Relaxed structures: R-3c AlF3(01-12) on Fd-3m ZnAl2S4(100)

2 cells of AlF3(01-12) on 1 of ZnAl2S4(100), with [2-201] along [011]; the film is strained by +4.1% and −0.1% in the plane and +0.4% along its normal. The learned potential PET-MAD placed the film on the substrate, for up to three pairs of terminations. DFT then relaxed up to 6 Å on each side of the interface, with the rest of the substrate held and the rest of the film rigid, and the same atoms of each slab alone.

The interface (40 Al, 72 F, 32 S and 8 Zn atoms), relaxed in r2SCAN+rVV10:
152
Lattice="7.0583 0 0 0 7.0583 0 0 0 56" pbc="T T F"
S 6.508 1.681 7.001
S 4.134 5.443 7.441
Al 5.408 0.062 7.879
Zn 6.99 2.797 8.856
S 1.976 0.064 9.695
Al 3.59 5.366 9.701
S 1.865 3.522 9.945
S 5.212 0.098 10.13
S 5.11 3.474 10.09
Al 3.441 1.74 10.292
Zn 0.277 0.055 11.232
S 3.499 5.2 12.306
S 3.484 1.966 12.547
Al 1.733 3.616 12.464
Al 5.269 3.596 12.469
S 0.013 1.943 12.57
S 7.054 5.215 12.553
Zn 3.529 0 13.724
S 1.635 3.529 14.88
S 5.423 3.529 14.88
Al 0 1.765 14.972
Al 0 5.294 14.972
S 1.635 0 15.064
S 5.423 0 15.064
Zn 3.529 3.529 16.22
S 0 1.635 17.376
S 0 5.423 17.376
Al 1.765 0 17.468
Al 5.294 0 17.468
S 3.529 1.635 17.559
S 3.529 5.423 17.559
Zn 0 3.529 18.715
S 1.894 0 19.871
S 5.164 0 19.871
Al 3.529 1.765 19.963
Al 3.529 5.294 19.963
S 1.894 3.529 20.055
S 5.164 3.529 20.055
Zn 0 0 21.211
S 3.54 1.919 22.378
S 7.028 1.958 22.405
S 3.526 5.21 22.399
Al 1.773 3.567 22.473
Al 5.26 3.595 22.475
S 7.047 5.171 22.58
Zn 3.718 0.053 23.765
Al 6.944 1.72 24.656
S 1.595 0.065 24.883
S 1.603 3.475 24.867
S 5.395 3.519 24.982
Al 7.038 5.285 25.07
S 5.511 0.006 25.169
Zn 3.425 3.303 26.375
Al 1.663 0.138 27.147
S 0.632 5.246 27.393
S 3.514 1.311 27.468
F 3.855 4.557 27.914
F 0.49 1.162 27.99
F 6.978 3.062 29.478
F 5.54 0.949 29.558
F 3.416 6.529 29.568
F 2.017 4.433 29.71
Al 0.263 4.82 29.735
Al 3.779 4.759 29.695
Al 0.207 1.32 29.813
Al 3.76 1.251 29.78
F 5.55 5.111 29.791
F 4.106 3.006 29.985
F 0.538 6.598 30.037
F 1.977 1.577 30.073
F 3.992 0.966 31.534
F 6.956 1.556 31.548
F 0.347 4.519 31.508
F 3.603 5.008 31.5
F 1.909 0.928 32.982
F 3.399 2.963 32.988
F 5.452 4.434 33.032
F 6.926 6.508 32.991
Al 0.148 1.208 33.292
Al 3.67 1.202 33.283
Al 0.14 4.739 33.276
Al 3.695 4.721 33.265
F 1.915 5 33.497
F 5.436 1.469 33.583
F 0.429 2.972 33.574
F 3.936 6.491 33.564
F 0.428 0.858 35.025
F 3.315 1.476 35.023
F 3.957 4.387 35.025
F 6.844 5.005 35.023
F 5.335 0.789 36.459
F 6.79 2.863 36.466
F 1.806 4.319 36.459
F 3.26 6.392 36.466
Al 0.038 1.095 36.761
Al 3.563 1.097 36.761
Al 0.034 4.626 36.761
Al 3.567 4.624 36.761
F 1.793 1.401 37.083
F 3.867 2.859 37.069
F 5.323 4.93 37.083
F 0.338 6.388 37.069
F 3.818 0.718 38.494
F 6.704 1.337 38.492
F 0.288 4.247 38.494
F 3.175 4.866 38.492
F 1.666 0.65 39.929
F 3.121 2.723 39.935
F 5.196 4.179 39.929
F 6.65 6.252 39.935
Al 3.427 0.955 40.231
Al 6.952 0.957 40.231
Al 3.423 4.487 40.231
Al 6.956 4.484 40.231
F 0.198 2.719 40.539
F 3.727 6.248 40.539
F 5.183 1.261 40.553
F 1.654 4.79 40.553
F 0.149 0.579 41.964
F 3.035 1.197 41.962
F 3.678 4.108 41.964
F 6.565 4.726 41.962
F 5.056 0.51 43.399
F 6.51 2.583 43.405
F 1.527 4.039 43.399
F 2.981 6.112 43.405
Al 3.29 0.812 43.744
Al 6.823 0.813 43.666
Al 3.294 4.342 43.666
Al 6.819 4.341 43.744
F 1.519 1.104 44.016
F 3.579 2.58 44.009
F 5.048 4.633 44.016
F 0.05 6.109 44.009
F 6.442 1.084 45.38
F 2.913 4.613 45.38
F 3.519 0.501 45.524
F 7.048 4.03 45.524
F 1.433 0.47 46.974
Al 6.747 0.737 47.048
F 3.04 2.515 47.013
F 4.963 3.999 46.974
Al 3.218 4.266 47.048
F 6.569 6.044 47.013
Al 3.234 0.705 47.397
Al 6.764 4.234 47.397
F 7.018 2.406 47.53
F 3.489 5.935 47.53
F 5.066 0.893 47.558
F 1.537 4.422 47.558
F 2.909 0.936 49.016
F 6.438 4.466 49.016

The strained slab of R-3c AlF3(01-12) alone (24 Al and 72 F atoms), relaxed in r2SCAN+rVV10:
96
Lattice="7.0583 0 0 0 7.0583 0 0 0 34.56" pbc="T T F"
F 0.537 1.068 6.79
F 4.073 4.584 6.791
F 5.441 1.114 8.236
F 1.915 4.655 8.242
F 7.033 3.126 8.259
F 3.5 6.655 8.27
Al 0.216 1.296 8.408
Al 3.748 4.826 8.406
Al 3.761 1.266 8.742
Al 0.234 4.794 8.743
F 2.018 1.53 8.823
F 3.927 3.015 8.786
F 5.549 5.061 8.82
F 0.4 6.543 8.804
F 6.978 1.503 10.266
F 3.457 5.04 10.263
F 4.064 0.915 10.41
F 0.538 4.444 10.411
F 1.931 0.936 11.787
F 3.43 2.958 11.786
F 5.461 4.466 11.788
F 6.963 6.486 11.787
Al 0.158 1.195 12.042
Al 3.689 4.726 12.041
Al 3.687 1.196 12.125
Al 0.159 4.723 12.125
F 5.455 1.454 12.39
F 0.412 2.95 12.39
F 1.928 4.984 12.391
F 3.943 6.482 12.386
F 0.423 0.855 13.829
F 3.31 1.473 13.826
F 3.952 4.384 13.829
F 6.839 5.002 13.826
F 5.33 0.787 15.263
F 6.785 2.86 15.269
F 1.801 4.316 15.263
F 3.255 6.389 15.269
Al 0.033 1.092 15.565
Al 3.558 1.094 15.565
Al 0.029 4.623 15.565
Al 3.562 4.621 15.565
F 1.789 1.398 15.887
F 3.862 2.856 15.873
F 5.318 4.927 15.887
F 0.333 6.385 15.873
F 3.813 0.715 17.298
F 6.699 1.334 17.296
F 0.284 4.244 17.298
F 3.17 4.863 17.296
F 1.661 0.647 18.733
F 3.116 2.72 18.739
F 5.191 4.176 18.733
F 6.645 6.249 18.739
Al 3.422 0.952 19.034
Al 6.947 0.955 19.035
Al 3.418 4.484 19.035
Al 6.952 4.481 19.034
F 0.193 2.716 19.343
F 3.722 6.245 19.343
F 5.178 1.258 19.357
F 1.649 4.787 19.357
F 0.144 0.576 20.768
F 3.031 1.194 20.766
F 3.673 4.105 20.768
F 6.56 4.723 20.766
F 5.051 0.507 22.203
F 6.505 2.58 22.209
F 1.522 4.037 22.203
F 2.976 6.11 22.209
Al 3.285 0.809 22.548
Al 6.818 0.81 22.47
Al 3.289 4.339 22.47
Al 6.814 4.338 22.548
F 1.514 1.101 22.82
F 3.575 2.577 22.813
F 5.043 4.63 22.82
F 0.045 6.106 22.813
F 6.437 1.081 24.184
F 2.908 4.61 24.184
F 3.514 0.498 24.328
F 7.044 4.027 24.328
F 1.429 0.467 25.778
F 3.035 2.512 25.817
F 4.958 3.996 25.778
F 6.564 6.041 25.817
Al 6.742 0.734 25.852
Al 3.213 4.263 25.852
Al 3.229 0.702 26.201
Al 6.759 4.231 26.201
F 7.013 2.403 26.334
F 3.484 5.932 26.334
F 5.061 0.89 26.362
F 1.532 4.419 26.362
F 2.904 0.933 27.82
F 6.433 4.463 27.82
